Relaxed structures: F-43m ZnS(110) on P21/c La2Si2O7(011)

4 cells of ZnS(110) on 1 of La2Si2O7(011), with [001] along [100]; the film is strained by +3.9% and +1.0% in the plane and −1.3% along its normal. The learned potential PET-MAD placed the film on the substrate, for up to three pairs of terminations. DFT then relaxed up to 6 Å on each side of the interface, with the rest of the substrate held and the rest of the film rigid, and the same atoms of each slab alone.

The interface (24 La, 84 O, 40 S, 24 Si and 40 Zn atoms), relaxed in r2SCAN+rVV10:
212
Lattice="5.4243 0 0 -0.0936 15.7818 0 0 0 53.76" pbc="T T F"
La 4.159 8.813 6.99
La 4.361 2.788 7.196
O 2.598 10.458 7.208
O 1.254 2.454 7.423
O 0.51 7.665 7.649
O -0.059 10.707 7.567
O 4.003 0.796 7.809
La 3.93 12.674 8.2
Si 1.398 10.665 8.3
O 2.923 4.249 8.395
O 0.158 4.462 8.466
O 3.037 7.548 8.514
Si 1.486 3.535 8.599
Si 1.482 7.847 8.94
O 5.3 14.545 8.874
O 1.75 12.05 9.032
Si 4.056 15.571 9.056
O 2.789 14.564 9.19
O 1.398 9.43 9.37
La 4.201 5.778 9.841
O 1.453 2.929 10.141
O 0.997 6.945 10.174
O 4.534 12.316 10.287
O 4.272 0.711 10.404
La 1.281 13.653 10.78
O 3.96 10.018 11.361
Si 1.524 3.777 11.528
O 2.748 4.847 11.527
O 3.736 7.356 11.614
Si 4.138 11.605 11.674
O 0.158 4.639 11.808
Si 4.211 0.273 11.955
O 2.79 12.223 12.339
O -0.082 15.005 12.305
Si 3.972 8.756 12.351
O 2.753 15.262 12.382
La 1.401 6.818 12.505
O -0.044 11.924 12.67
O 1.871 2.879 12.819
O 4.497 1.539 12.911
O 5.337 8.669 13.246
O 2.748 8.839 13.453
La 4.075 3.812 13.645
La 1.358 0.878 13.804
La 4.066 13.662 14.078
La 1.349 10.728 14.237
O 2.677 5.701 14.428
O 0.087 5.87 14.636
O 0.927 13.001 14.971
O 3.553 11.661 15.062
O 0.044 2.616 15.212
La 4.023 7.722 15.376
O 2.634 2.317 15.542
Si 1.452 5.784 15.531
O 2.578 15.059 15.5
O -0.011 15.317 15.577
Si 1.214 14.267 15.925
O 5.299 9.881 16.033
Si 1.278 2.92 16.224
O 1.738 7.153 16.331
Si 3.943 10.743 16.327
O 2.71 9.691 16.437
O 1.448 4.509 16.533
La 4.108 0.986 17.017
O 1.217 13.835 17.488
O 0.888 2.108 17.559
O 4.537 7.585 17.602
O 4.113 11.64 17.674
La 1.317 8.707 18.145
O 3.976 5.184 18.629
O 2.715 0.002 18.725
O 3.686 2.54 18.831
Si 1.388 14.732 18.835
Si 4.147 6.773 18.938
O 0.031 15.594 19.128
Si 4.117 11.208 19.236
Si 3.973 3.909 19.63
O 2.79 7.377 19.619
O 5.342 10.158 19.585
O 2.753 10.415 19.662
La 1.401 1.971 19.785
O 5.38 7.077 19.95
O 1.778 13.814 20.099
O 4.404 12.474 20.191
O 5.337 3.823 20.526
O 2.748 3.993 20.733
La 3.982 14.747 20.925
La 1.264 11.813 21.084
La 4.066 8.816 21.358
La 1.349 5.881 21.517
O 2.677 0.854 21.708
O 0.087 1.024 21.916
O 3.553 6.814 22.342
O 0.927 8.154 22.251
O -0.049 13.551 22.492
La 4.023 2.875 22.656
Si 1.442 0.925 22.788
O 2.578 10.213 22.78
O -0.009 10.477 22.781
O 2.549 13.26 22.81
Si 1.206 9.433 23.18
O 5.258 5.051 23.406
O 1.614 2.344 23.517
Si 1.2 13.858 23.493
O 2.676 4.839 23.568
Si 3.887 5.925 23.644
O 1.36 15.459 23.811
La 4.08 11.841 24.322
O 1.096 8.998 24.721
O 0.818 13.083 24.845
O 3.881 6.756 25.058
O 4.037 2.858 25.153
La 1.291 3.916 25.259
O 2.607 10.868 25.922
O 3.583 13.592 25.944
Si 1.32 9.87 26.082
O 3.728 0.48 26.319
O 0.101 10.916 26.342
Si 4.295 2.043 26.505
O -0.013 5.369 26.612
Si 3.964 6.056 26.559
O 2.63 5.173 26.718
O 0.464 2.071 26.807
Si 4.095 14.774 26.881
La 1.496 12.71 26.971
O 1.521 8.805 27.252
O 0.234 14.816 27.274
O 3.432 2.485 27.845
O 3.885 7.027 27.891
La 1.32 6.803 27.958
La 1.762 0.754 28.109
O 3.133 14.603 28.241
Zn 4.133 2.888 29.653
S 5.394 4.773 29.847
S -0.051 12.582 29.804
Zn 4.15 6.755 29.89
S -0.031 8.694 29.987
Zn 4.062 14.478 29.986
S 5.185 0.805 30.121
Zn 4.336 10.631 30.281
S 2.637 2.779 31.597
S 2.604 6.681 31.648
Zn 1.266 4.692 31.726
Zn 1.252 12.637 31.732
S 2.518 14.605 31.735
Zn 1.315 0.838 31.829
Zn 1.321 8.654 31.805
S 2.588 10.667 31.755
Zn 3.989 2.771 33.544
S 5.319 4.73 33.615
Zn 3.997 6.69 33.574
S 5.298 8.673 33.644
Zn 3.995 10.65 33.637
S 5.278 12.63 33.61
Zn 3.949 14.596 33.601
S 5.323 0.802 33.662
Zn 1.326 0.786 35.48
S 2.628 2.763 35.479
Zn 1.303 4.731 35.48
S 2.604 6.708 35.479
Zn 1.279 8.677 35.48
S 2.581 10.653 35.479
Zn 1.256 12.622 35.48
S 2.558 14.599 35.479
S 5.352 0.79 37.353
Zn 4.027 2.758 37.354
S 5.328 4.735 37.353
Zn 4.003 6.704 37.354
S 5.305 8.681 37.353
Zn 3.98 10.649 37.354
S 5.281 12.626 37.353
Zn 3.957 14.595 37.354
Zn 1.326 0.786 39.228
S 2.628 2.763 39.227
Zn 1.303 4.731 39.228
S 2.604 6.708 39.227
Zn 1.279 8.677 39.228
S 2.581 10.653 39.227
Zn 1.256 12.622 39.228
S 2.558 14.599 39.227
S 5.352 0.79 41.101
Zn 4.027 2.758 41.102
S 5.328 4.735 41.101
Zn 4.003 6.704 41.102
S 5.305 8.681 41.101
Zn 3.98 10.649 41.102
S 5.281 12.626 41.101
Zn 3.957 14.595 41.102
Zn 1.332 0.793 42.953
S 2.641 2.77 42.989
Zn 1.309 4.738 42.953
S 2.618 6.716 42.989
Zn 1.285 8.684 42.953
S 2.594 10.661 42.989
Zn 1.262 12.629 42.953
S 2.571 14.606 42.989
S 5.351 0.803 44.844
S 5.327 4.748 44.844
S 5.304 8.694 44.844
S 5.281 12.639 44.844
Zn 4.03 2.772 44.916
Zn 4.006 6.717 44.916
Zn 3.983 10.662 44.916
Zn 3.959 14.608 44.916
Zn 1.709 0.799 46.278
Zn 1.685 4.744 46.278
Zn 1.662 8.69 46.278
Zn 1.639 12.635 46.278
S 2.699 2.777 46.804
S 2.675 6.722 46.804
S 2.652 10.668 46.804
S 2.628 14.613 46.804

The strained slab of F-43m ZnS(110) alone (40 S and 40 Zn atoms), relaxed in r2SCAN+rVV10:
80
Lattice="5.4243 0 0 -0.0936 15.7818 0 0 0 30.24" pbc="T T F"
S 5.398 0.794 6.605
S 5.375 4.739 6.606
S 5.35 8.685 6.605
S 5.326 12.631 6.606
Zn 4.385 2.762 7.132
Zn 4.363 6.707 7.133
Zn 4.339 10.652 7.132
Zn 4.315 14.599 7.132
Zn 1.306 0.787 8.495
Zn 1.283 4.732 8.495
Zn 1.258 8.678 8.495
Zn 1.235 12.623 8.495
S 2.604 2.764 8.572
S 2.579 6.709 8.572
S 2.557 10.654 8.572
S 2.533 14.6 8.572
S 5.344 0.785 10.424
S 5.32 4.731 10.425
S 5.297 8.677 10.425
S 5.273 12.622 10.425
Zn 4.013 2.754 10.459
Zn 3.989 6.699 10.459
Zn 3.966 10.645 10.459
Zn 3.942 14.59 10.459
Zn 1.301 0.774 12.311
S 2.603 2.752 12.31
Zn 1.278 4.72 12.311
S 2.579 6.697 12.31
Zn 1.254 8.665 12.311
S 2.556 10.642 12.31
Zn 1.231 12.611 12.311
S 2.533 14.588 12.31
S 5.327 0.779 14.184
Zn 4.002 2.747 14.185
S 5.303 4.724 14.184
Zn 3.978 6.693 14.185
S 5.28 8.67 14.184
Zn 3.955 10.638 14.185
S 5.256 12.615 14.184
Zn 3.932 14.583 14.185
Zn 1.301 0.774 16.059
S 2.603 2.752 16.058
Zn 1.278 4.72 16.059
S 2.579 6.697 16.058
Zn 1.254 8.665 16.059
S 2.556 10.642 16.058
Zn 1.231 12.611 16.059
S 2.533 14.588 16.058
S 5.327 0.779 17.932
Zn 4.002 2.747 17.933
S 5.303 4.724 17.932
Zn 3.978 6.693 17.933
S 5.28 8.67 17.932
Zn 3.955 10.638 17.933
S 5.256 12.615 17.932
Zn 3.932 14.583 17.933
Zn 1.307 0.782 19.784
S 2.616 2.759 19.82
Zn 1.284 4.727 19.784
S 2.593 6.704 19.82
Zn 1.26 8.673 19.784
S 2.569 10.65 19.82
Zn 1.237 12.618 19.784
S 2.546 14.595 19.82
S 5.326 0.792 21.676
Zn 4.005 2.76 21.747
S 5.302 4.737 21.676
Zn 3.981 6.706 21.747
S 5.279 8.683 21.676
Zn 3.958 10.651 21.747
S 5.255 12.628 21.676
Zn 3.934 14.597 21.747
Zn 1.684 0.788 23.109
Zn 1.66 4.733 23.109
Zn 1.637 8.678 23.109
Zn 1.614 12.624 23.109
S 2.674 2.766 23.636
S 2.65 6.711 23.636
S 2.627 10.657 23.636
S 2.603 14.602 23.636
